Relaxed structures: Pm-3m BaSnO3(100) on R-3m Ba3P2O8(0001)

5 cells of BaSnO3(100) on 3 of Ba3P2O8(0001), with [011] along [1-210]; the film is strained by −0.6% and −4.4% in the plane and +1.9% along its normal. The learned potential PET-MAD placed the film on the substrate, for up to three pairs of terminations. DFT then relaxed up to 6 Å on each side of the interface, with the rest of the substrate held and the rest of the film rigid, and the same atoms of each slab alone.

The interface (52 Ba, 147 O, 18 P and 25 Sn atoms), relaxed in r2SCAN+rVV10:
242
Lattice="5.575 0 0 -2.7875 14.4844 0 0 0 53.76" pbc="T T F"
Ba 0.001 -0.001 6.673
Ba 2.788 4.827 6.673
Ba 0.001 9.655 6.673
O 2.78 0.162 7.1
O 1.535 2.341 7.106
O 4.044 2.331 7.108
O -0.008 4.99 7.1
O -1.253 7.17 7.106
O 1.256 7.159 7.108
O 2.78 9.818 7.1
O -1.531 11.987 7.108
O 1.535 11.998 7.106
P 2.786 1.609 7.643
P -0.002 6.437 7.643
P 2.786 11.265 7.643
Ba 0.001 3.222 9.144
Ba 2.788 8.05 9.144
Ba 0.001 12.879 9.144
O 2.785 1.602 9.186
O 2.788 4.827 9.198
O -0.003 6.43 9.186
O 0.001 9.655 9.198
O 2.785 11.258 9.186
O -2.787 14.483 9.198
P 0 0 10.738
P 2.788 4.828 10.738
P 0 9.656 10.738
O 0 1.455 11.259
O 1.528 4.101 11.259
O 4.047 4.101 11.259
O 2.787 6.283 11.259
O -1.26 8.929 11.259
O 1.26 8.929 11.259
O 0 11.111 11.259
O -1.528 13.757 11.259
O 1.528 13.757 11.259
Ba 2.787 1.609 11.8
Ba 0 6.438 11.8
Ba 2.787 11.266 11.8
Ba 0 3.219 13.525
Ba 2.787 8.047 13.525
Ba 0 12.875 13.525
O 1.26 0.727 14.066
O 4.315 0.727 14.066
O 2.787 3.373 14.066
O 1.528 5.556 14.066
O 4.047 5.556 14.066
O 0 8.201 14.066
O -1.26 10.384 14.066
O 1.26 10.384 14.066
O 2.787 13.03 14.066
P 0 0 14.596
P 2.787 4.828 14.596
P 0 9.656 14.596
O 0 0 16.13
Ba 2.787 1.609 16.146
O 2.787 4.828 16.13
Ba 0 6.438 16.146
O 0 9.656 16.13
Ba 2.787 11.266 16.146
O 0 3.219 16.162
O 2.787 8.047 16.162
O 0 12.875 16.162
P 0 3.219 17.697
P 2.787 8.047 17.697
P 0 12.875 17.697
O 1.26 2.491 18.227
O 4.315 2.491 18.227
O 0 4.673 18.227
O 1.528 7.319 18.227
O 4.047 7.319 18.227
O 2.787 9.502 18.227
O -1.26 12.148 18.227
O 1.26 12.148 18.227
O 0 14.33 18.227
Ba 0 0 18.767
Ba 2.787 4.828 18.767
Ba 0 9.656 18.767
Ba 2.787 1.609 20.493
Ba 0 6.438 20.493
Ba 2.787 11.266 20.493
O 4.343 3.967 20.936
O 1.243 13.584 20.944
O 0.014 1.772 21.023
O 1.29 3.958 20.954
O 2.77 6.592 21.038
O -1.549 8.78 21.009
O -1.298 13.577 21.018
O 1.511 8.783 21.136
O -0.018 11.392 21.056
P 0.023 3.247 21.488
P -0.012 12.873 21.512
P 2.792 8.039 21.603
O 0.015 3.338 23.017
O 0.059 12.945 23.038
O 2.874 1.712 23.08
Ba 2.868 4.754 23.084
O 2.904 8.003 23.13
Ba 5.416 0.057 23.152
Ba -0.14 9.553 23.201
O 0.128 6.842 23.295
O 3.041 11 23.488
P 2.791 1.679 24.632
P 0.153 6.4 24.758
P 2.496 11.251 24.902
O 1.451 1.027 25.06
O 1.391 5.573 25.081
O 4.446 5.621 25.085
O 1.09 10.714 25.128
O 3.955 0.851 25.189
O 2.854 3.116 25.177
O 2.56 12.75 25.224
Ba -0.345 12.972 25.507
Ba 0.066 3.302 25.624
O 0.198 7.644 25.749
Ba 2.989 7.728 25.875
O 3.462 10.494 25.931
O 1.677 3.227 28.099
O -0.877 5.886 28.149
O 1.972 6.119 28.062
Sn 0.416 7.461 28.073
O 1.829 8.928 28.101
Sn 3.278 10.426 28.073
O 4.565 2.974 28.181
Sn 3.22 4.518 28.224
O -1.052 8.825 28.153
O -0.872 11.889 28.2
O 2.003 0.262 28.255
Sn 0.527 1.596 28.389
O 1.884 11.82 28.373
O 4.77 0.154 28.485
Sn 0.554 13.271 28.485
O 0.46 7.435 30.225
Ba 3.238 7.495 30.2
Ba 0.487 10.275 30.209
O 3.216 4.523 30.281
Ba 0.448 4.611 30.261
O 3.3 10.342 30.266
O 0.556 1.725 30.386
Ba 3.304 1.683 30.374
Ba -2.269 13.168 30.38
O 0.462 13.244 30.451
O 4.662 0.229 32.421
O 4.678 3.13 32.397
Sn 3.261 4.566 32.414
O -0.928 6.008 32.377
O 1.85 5.99 32.387
Sn 0.473 7.45 32.379
O -0.919 8.882 32.407
O 1.87 8.893 32.372
Sn 3.275 10.333 32.388
O 1.9 11.8 32.429
O 1.878 0.205 32.459
Sn 0.495 1.666 32.454
O 1.898 3.102 32.458
O -0.896 11.774 32.452
Sn 0.491 13.233 32.476
O 0.484 1.657 34.514
Ba 3.271 1.657 34.514
Ba 0.484 4.554 34.514
O 3.271 4.554 34.514
O 0.484 7.451 34.514
Ba 3.271 7.451 34.514
Ba 0.484 10.348 34.514
O 3.271 10.348 34.514
Ba -2.304 13.244 34.514
O 0.484 13.244 34.514
O 1.878 0.208 36.614
O 4.665 0.208 36.614
Sn 0.484 1.657 36.614
O 1.878 3.105 36.614
O 4.665 3.105 36.614
Sn 3.271 4.554 36.614
O -0.91 6.002 36.614
O 1.878 6.002 36.614
Sn 0.484 7.451 36.614
O -0.91 8.899 36.614
O 1.878 8.899 36.614
Sn 3.271 10.348 36.614
O -0.91 11.796 36.614
O 1.877 11.796 36.614
Sn 0.484 13.244 36.614
O 0.484 1.657 38.714
Ba 3.271 1.657 38.714
Ba 0.484 4.554 38.714
O 3.271 4.554 38.714
O 0.484 7.451 38.714
Ba 3.271 7.451 38.714
Ba 0.484 10.348 38.714
O 3.271 10.348 38.714
Ba -2.304 13.244 38.714
O 0.484 13.244 38.714
O 1.878 0.208 40.814
O 4.665 0.208 40.814
Sn 0.484 1.657 40.814
O 1.878 3.105 40.814
O 4.665 3.105 40.814
Sn 3.271 4.554 40.814
O -0.91 6.002 40.814
O 1.878 6.002 40.814
Sn 0.484 7.451 40.814
O -0.91 8.899 40.814
O 1.878 8.899 40.814
Sn 3.271 10.348 40.814
O -0.91 11.796 40.814
O 1.877 11.796 40.814
Sn 0.484 13.244 40.814
O 0.484 1.657 42.91
Ba 3.27 1.655 42.888
Ba 0.483 4.552 42.888
O 3.271 4.553 42.91
Ba 3.27 7.449 42.888
O 0.484 7.45 42.91
Ba 0.483 10.346 42.888
O 3.271 10.347 42.91
Ba -2.305 13.243 42.888
O 0.484 13.244 42.91
O 1.878 0.206 44.997
O 4.666 0.206 44.998
Sn 0.485 1.655 45.016
O 1.878 3.103 44.998
O 4.665 3.102 44.997
Sn 3.272 4.552 45.016
O -0.909 6 44.998
O 1.878 5.999 44.997
Sn 0.485 7.449 45.016
O -0.91 8.896 44.997
O 1.878 8.897 44.998
Sn 3.272 10.345 45.016
O -0.909 11.794 44.998
O 1.878 11.793 44.997
Sn 0.485 13.242 45.016
Ba 3.273 1.658 47.001
Ba 0.486 4.555 47.001
Ba 3.273 7.451 47.001
Ba 0.486 10.348 47.001
Ba -2.301 13.245 47.001
O 0.485 1.653 47.086
O 3.272 4.55 47.086
O 0.485 7.447 47.086
O 3.272 10.344 47.086
O 0.485 13.241 47.086

The strained slab of Pm-3m BaSnO3(100) alone (25 Ba, 75 O and 25 Sn atoms), relaxed in r2SCAN+rVV10:
125
Lattice="5.575 0 0 -2.7875 14.4844 0 0 0 32" pbc="T T F"
O 1.868 0.213 6.582
O 4.656 0.212 6.581
Sn 0.475 1.661 6.624
O 1.869 3.109 6.581
O 4.656 3.11 6.582
Sn 3.262 4.558 6.624
O -0.919 6.006 6.581
O 1.869 6.006 6.582
Sn 0.475 7.455 6.624
O -0.919 8.903 6.582
O 1.869 8.903 6.581
Sn 3.262 10.352 6.624
O -0.919 11.8 6.581
O 1.868 11.8 6.582
Sn 0.475 13.249 6.624
Ba 3.262 1.662 8.629
Ba 0.475 4.559 8.629
Ba 3.262 7.456 8.629
Ba 0.475 10.352 8.629
Ba -2.313 13.249 8.629
O 0.475 1.661 8.671
O 3.262 4.558 8.671
O 0.475 7.455 8.671
O 3.262 10.352 8.671
O 0.475 13.249 8.671
O 1.868 0.213 10.76
O 4.656 0.213 10.76
Sn 0.475 1.662 10.769
O 1.869 3.11 10.76
O 4.656 3.11 10.76
Sn 3.262 4.559 10.769
O -0.919 6.007 10.76
O 1.868 6.007 10.76
Sn 0.475 7.456 10.769
O -0.919 8.904 10.76
O 1.868 8.904 10.76
Sn 3.262 10.353 10.769
O -0.919 11.801 10.76
O 1.868 11.801 10.76
Sn 0.475 13.249 10.769
O 0.474 1.663 12.857
Ba 3.262 1.663 12.857
Ba 0.474 4.559 12.857
O 3.262 4.559 12.857
O 0.474 7.456 12.857
Ba 3.262 7.456 12.857
Ba 0.474 10.353 12.857
O 3.262 10.353 12.857
Ba -2.313 13.25 12.857
O 0.474 13.25 12.857
O 1.868 0.214 14.957
O 4.656 0.214 14.957
Sn 0.474 1.663 14.957
O 1.868 3.111 14.957
O 4.656 3.111 14.957
Sn 3.262 4.559 14.957
O -0.92 6.008 14.957
O 1.868 6.008 14.957
Sn 0.474 7.456 14.957
O -0.92 8.905 14.957
O 1.868 8.905 14.957
Sn 3.262 10.353 14.957
O -0.92 11.802 14.957
O 1.868 11.802 14.957
Sn 0.474 13.25 14.957
O 0.474 1.663 17.057
Ba 3.262 1.663 17.057
Ba 0.474 4.559 17.057
O 3.262 4.559 17.057
O 0.474 7.456 17.057
Ba 3.262 7.456 17.057
Ba 0.474 10.353 17.057
O 3.262 10.353 17.057
Ba -2.313 13.25 17.057
O 0.474 13.25 17.057
O 1.868 0.214 19.157
O 4.656 0.214 19.157
Sn 0.474 1.663 19.157
O 1.868 3.111 19.157
O 4.656 3.111 19.157
Sn 3.262 4.559 19.157
O -0.92 6.008 19.157
O 1.868 6.008 19.157
Sn 0.474 7.456 19.157
O -0.92 8.905 19.157
O 1.868 8.905 19.157
Sn 3.262 10.353 19.157
O -0.92 11.802 19.157
O 1.868 11.802 19.157
Sn 0.474 13.25 19.157
Ba 3.261 1.661 21.231
Ba 0.473 4.558 21.231
Ba 3.261 7.455 21.231
Ba 0.473 10.352 21.231
Ba -2.314 13.249 21.231
O 0.474 1.662 21.253
O 3.262 4.559 21.253
O 0.474 7.456 21.253
O 3.262 10.353 21.253
O 0.474 13.25 21.253
O 1.868 0.211 23.34
O 4.656 0.212 23.341
O 1.869 3.109 23.341
O 4.656 3.108 23.34
O -0.919 6.006 23.341
O 1.868 6.005 23.34
O -0.919 8.902 23.34
O 1.869 8.903 23.341
O -0.919 11.8 23.341
O 1.868 11.799 23.34
Sn 0.475 1.661 23.359
Sn 3.263 4.558 23.359
Sn 0.475 7.454 23.359
Sn 3.263 10.351 23.359
Sn 0.475 13.248 23.359
Ba 3.264 1.663 25.344
Ba 0.476 4.56 25.344
Ba 3.264 7.457 25.344
Ba 0.476 10.354 25.344
Ba -2.311 13.251 25.344
O 0.475 1.659 25.429
O 3.263 4.556 25.429
O 0.475 7.453 25.429
O 3.263 10.35 25.429
O 0.475 13.247 25.429

The interface (52 Ba, 147 O, 18 P and 25 Sn atoms), relaxed in r2SCAN+rVV10:
242
Lattice="5.575 0 0 -2.7875 14.4844 0 0 0 53.76" pbc="T T F"
Ba 0.001 -0.001 6.688
Ba 2.788 4.827 6.688
Ba 0.001 9.655 6.688
O 2.78 0.162 7.115
O 1.535 2.341 7.122
O 4.044 2.331 7.123
O -0.008 4.99 7.115
O -1.253 7.17 7.122
O 1.256 7.159 7.123
O 2.78 9.818 7.115
O -1.531 11.987 7.123
O 1.535 11.998 7.122
P 2.786 1.609 7.658
P -0.002 6.437 7.658
P 2.786 11.265 7.658
O 2.785 1.602 9.201
Ba 0.001 3.222 9.159
O 2.788 4.827 9.213
O -0.003 6.43 9.201
Ba 2.788 8.05 9.159
O 0.001 9.655 9.213
O 2.785 11.258 9.201
Ba 0.001 12.879 9.159
O -2.787 14.483 9.213
P 0 0 10.753
P 2.788 4.828 10.753
P 0 9.656 10.753
O 0 1.455 11.275
O 1.528 4.101 11.275
O 4.047 4.101 11.275
O 2.787 6.283 11.275
O -1.26 8.929 11.275
O 1.26 8.929 11.275
O 0 11.111 11.275
O -1.528 13.757 11.275
O 1.528 13.757 11.275
Ba 2.787 1.609 11.815
Ba 0 6.438 11.815
Ba 2.787 11.266 11.815
Ba 0 3.219 13.541
Ba 2.787 8.047 13.541
Ba 0 12.875 13.541
O 1.26 0.727 14.081
O 4.315 0.727 14.081
O 2.787 3.373 14.081
O 1.528 5.556 14.081
O 4.047 5.556 14.081
O 0 8.201 14.081
O -1.26 10.384 14.081
O 1.26 10.384 14.081
O 2.787 13.03 14.081
P 0 0 14.611
P 2.787 4.828 14.611
P 0 9.656 14.611
O 0 0 16.145
O 2.787 4.828 16.145
O 0 9.656 16.145
Ba 2.787 1.609 16.161
O 0 3.219 16.178
Ba 0 6.438 16.161
O 2.787 8.047 16.178
Ba 2.787 11.266 16.161
O 0 12.875 16.178
P 0 3.219 17.712
P 2.787 8.047 17.712
P 0 12.875 17.712
O 1.26 2.491 18.242
O 4.315 2.491 18.242
O 0 4.673 18.242
O 1.528 7.319 18.242
O 4.047 7.319 18.242
O 2.787 9.502 18.242
O -1.26 12.148 18.242
O 1.26 12.148 18.242
O 0 14.33 18.242
Ba 0 0 18.782
Ba 2.787 4.828 18.782
Ba 0 9.656 18.782
Ba 2.787 1.609 20.508
Ba 0 6.438 20.508
Ba 2.787 11.266 20.508
O 4.33 3.944 20.996
O -1.52 8.775 20.991
O 1.526 8.777 21.028
O 1.241 13.611 21.019
O 0.006 1.751 21.063
O 1.28 3.937 21.076
O 2.79 6.585 21.056
O -0.011 11.418 21.067
O -1.287 13.603 21.05
P 2.799 8.056 21.54
P 0 3.215 21.564
P -0.016 12.885 21.566
O -0.067 3.242 23.1
O 2.828 8.108 23.075
O 0.013 12.92 23.103
O 2.766 1.642 23.183
Ba 2.888 4.781 23.166
O -0.04 6.507 23.166
Ba -0.005 9.625 23.159
O 2.834 11.376 23.174
Ba 2.694 14.441 23.181
P 2.714 1.599 24.72
P 0.142 6.44 24.697
P 2.713 11.28 24.709
O 1.415 5.698 25.1
O 1.478 10.484 25.129
O 1.419 0.918 25.227
O 3.926 0.813 25.281
O 2.737 3.034 25.306
O -1.094 5.71 25.319
O 0.19 7.871 25.29
O -1.592 10.577 25.29
O 2.658 12.703 25.328
Ba 3.048 8.04 25.597
Ba -0.108 3.2 25.659
Ba -0.168 12.872 25.659
O 4.486 2.4 28.199
O -1.517 8.081 28.206
O -1.098 13.745 28.191
Ba 1.769 13.965 28.195
Ba 1.756 2.223 28.276
O 1.4 5.086 28.262
Ba 4.185 5.238 28.293
Ba -1.396 10.911 28.318
O 1.386 11.04 28.265
Ba 1.235 8.089 28.372
O 3.071 0.742 30.199
O 0.284 0.916 30.201
Sn 4.365 2.287 30.288
O 2.862 3.664 30.296
Sn 1.45 5.152 30.298
O 0.017 6.627 30.271
O 2.798 6.632 30.318
Sn -1.394 8.075 30.316
O 0.053 9.484 30.291
O 2.836 9.557 30.332
Sn 1.446 11.004 30.299
O 2.819 12.519 30.277
Sn -1.217 13.855 30.279
O 0.052 3.778 30.504
O -0.002 12.326 30.503
O 4.276 2.216 32.4
Ba 1.507 2.279 32.424
O 1.495 5.206 32.411
Ba 4.257 5.174 32.425
O -1.334 8.068 32.408
Ba 1.45 8.075 32.426
Ba -1.322 10.97 32.433
O 1.493 10.95 32.412
O -1.301 13.928 32.398
Ba 1.504 13.864 32.417
O 0.087 0.831 34.502
O 2.874 0.831 34.502
Sn 4.268 2.279 34.502
O 0.087 3.728 34.502
O 2.874 3.728 34.502
Sn 1.481 5.176 34.502
O 0.087 6.625 34.502
O 2.874 6.625 34.502
Sn -1.307 8.073 34.502
O 0.087 9.521 34.502
O 2.874 9.521 34.502
Sn 1.481 10.97 34.502
O 0.087 12.418 34.502
O 2.874 12.418 34.502
Sn -1.307 13.867 34.502
Ba 1.481 2.279 36.602
O 4.268 2.279 36.602
O 1.481 5.176 36.602
Ba 4.268 5.176 36.602
O -1.307 8.073 36.602
Ba 1.481 8.073 36.602
Ba -1.307 10.97 36.602
O 1.481 10.97 36.602
O -1.307 13.867 36.602
Ba 1.481 13.867 36.602
O 0.087 0.831 38.702
O 2.874 0.831 38.702
Sn 4.268 2.279 38.702
O 0.087 3.728 38.702
O 2.874 3.728 38.702
Sn 1.481 5.176 38.702
O 0.087 6.625 38.702
O 2.874 6.625 38.702
Sn -1.307 8.073 38.702
O 0.087 9.521 38.702
O 2.874 9.521 38.702
Sn 1.481 10.97 38.702
O 0.087 12.418 38.702
O 2.874 12.418 38.702
Sn -1.307 13.867 38.702
Ba 1.481 2.279 40.802
O 4.268 2.279 40.802
O 1.481 5.176 40.802
Ba 4.268 5.176 40.802
O -1.307 8.073 40.802
Ba 1.481 8.073 40.802
Ba -1.307 10.97 40.802
O 1.481 10.97 40.802
O -1.307 13.867 40.802
Ba 1.481 13.867 40.802
O 0.087 0.829 42.896
O 2.876 0.829 42.897
Sn 4.27 2.277 42.89
O 0.089 3.726 42.897
O 2.875 3.726 42.896
Sn 1.482 5.174 42.89
O 0.087 6.622 42.896
O 2.876 6.622 42.897
Sn -1.305 8.071 42.89
O 0.089 9.519 42.897
O 2.875 9.519 42.896
Sn 1.482 10.968 42.89
O 0.087 12.416 42.896
O 2.876 12.416 42.897
Sn -1.305 13.865 42.89
Ba 1.481 2.277 45.036
O 4.269 2.277 44.986
O 1.482 5.173 44.986
Ba 4.269 5.174 45.036
O -1.306 8.07 44.986
Ba 1.481 8.071 45.036
Ba -1.306 10.967 45.036
O 1.482 10.967 44.986
O -1.306 13.864 44.986
Ba 1.481 13.864 45.036
Sn 4.271 2.277 47.042
Sn 1.483 5.173 47.042
Sn -1.305 8.07 47.042
Sn 1.483 10.967 47.042
Sn -1.305 13.864 47.042
O 0.086 0.825 47.084
O 2.878 0.827 47.087
O 0.09 3.724 47.087
O 2.874 3.722 47.084
O 0.086 6.619 47.084
O 2.878 6.621 47.087
O 0.09 9.518 47.087
O 2.874 9.516 47.084
O 0.086 12.412 47.084
O 2.878 12.415 47.087

The strained slab of Pm-3m BaSnO3(100) alone (25 Ba, 75 O and 25 Sn atoms), relaxed in r2SCAN+rVV10:
125
Lattice="5.575 0 0 -2.7875 14.4844 0 0 0 32" pbc="T T F"
O 4.265 2.279 6.573
O 1.477 5.176 6.573
O -1.31 8.073 6.573
O 1.477 10.97 6.573
O -1.31 13.867 6.573
Ba 1.477 2.281 6.663
Ba 4.265 5.178 6.663
Ba 1.477 8.074 6.663
Ba -1.31 10.971 6.663
Ba 1.477 13.868 6.663
Sn 4.265 2.28 8.638
Sn 1.477 5.177 8.638
Sn -1.31 8.074 8.638
Sn 1.477 10.97 8.638
Sn -1.31 13.867 8.638
O 0.083 0.831 8.663
O 2.871 0.831 8.663
O 0.084 3.728 8.663
O 2.871 3.728 8.663
O 0.083 6.625 8.663
O 2.871 6.625 8.663
O 0.084 9.522 8.663
O 2.871 9.522 8.663
O 0.083 12.419 8.663
O 2.871 12.419 8.663
O 4.265 2.28 10.75
O 1.477 5.177 10.75
O -1.31 8.074 10.75
O 1.477 10.971 10.75
O -1.31 13.868 10.75
Ba 1.477 2.28 10.763
Ba 4.265 5.177 10.764
Ba 1.477 8.074 10.764
Ba -1.311 10.971 10.763
Ba 1.477 13.868 10.763
O 0.083 0.832 12.843
O 2.871 0.832 12.843
Sn 4.264 2.281 12.843
O 0.083 3.729 12.843
O 2.871 3.729 12.843
Sn 1.477 5.178 12.843
O 0.083 6.626 12.843
O 2.871 6.626 12.843
Sn -1.311 8.074 12.843
O 0.083 9.523 12.843
O 2.871 9.523 12.843
Sn 1.477 10.971 12.843
O 0.083 12.42 12.843
O 2.871 12.42 12.843
Sn -1.311 13.868 12.843
Ba 1.477 2.281 14.943
O 4.264 2.281 14.943
O 1.477 5.178 14.943
Ba 4.264 5.178 14.943
O -1.311 8.074 14.943
Ba 1.477 8.074 14.943
Ba -1.311 10.971 14.943
O 1.477 10.971 14.943
O -1.311 13.868 14.943
Ba 1.477 13.868 14.943
O 0.083 0.832 17.043
O 2.871 0.832 17.043
Sn 4.264 2.281 17.043
O 0.083 3.729 17.043
O 2.871 3.729 17.043
Sn 1.477 5.178 17.043
O 0.083 6.626 17.043
O 2.871 6.626 17.043
Sn -1.311 8.074 17.043
O 0.083 9.523 17.043
O 2.871 9.523 17.043
Sn 1.477 10.971 17.043
O 0.083 12.42 17.043
O 2.871 12.42 17.043
Sn -1.311 13.868 17.043
Ba 1.477 2.281 19.143
O 4.264 2.281 19.143
O 1.477 5.178 19.143
Ba 4.264 5.178 19.143
O -1.311 8.074 19.143
Ba 1.477 8.074 19.143
Ba -1.311 10.971 19.143
O 1.477 10.971 19.143
O -1.311 13.868 19.143
Ba 1.477 13.868 19.143
O 0.084 0.83 21.238
O 2.873 0.83 21.238
Sn 4.266 2.279 21.232
O 0.085 3.727 21.238
O 2.871 3.727 21.238
Sn 1.478 5.176 21.232
O 0.084 6.624 21.238
O 2.873 6.624 21.238
Sn -1.309 8.073 21.232
O 0.085 9.521 21.238
O 2.871 9.521 21.238
Sn 1.478 10.97 21.232
O 0.084 12.418 21.238
O 2.873 12.418 21.238
Sn -1.309 13.866 21.232
O 4.266 2.278 23.328
O 1.478 5.175 23.328
O -1.309 8.072 23.328
O 1.478 10.969 23.328
O -1.309 13.866 23.328
Ba 1.478 2.278 23.378
Ba 4.265 5.175 23.378
Ba 1.478 8.072 23.378
Ba -1.31 10.969 23.378
Ba 1.478 13.866 23.378
O 0.082 0.827 25.426
O 2.874 0.829 25.429
Sn 4.267 2.278 25.384
O 0.086 3.725 25.429
O 2.87 3.723 25.426
Sn 1.479 5.175 25.384
O 0.082 6.62 25.426
O 2.874 6.622 25.429
Sn -1.308 8.072 25.384
O 0.086 9.519 25.429
O 2.87 9.517 25.426
Sn 1.479 10.969 25.384
O 0.082 12.414 25.426
O 2.874 12.416 25.429
Sn -1.308 13.866 25.384
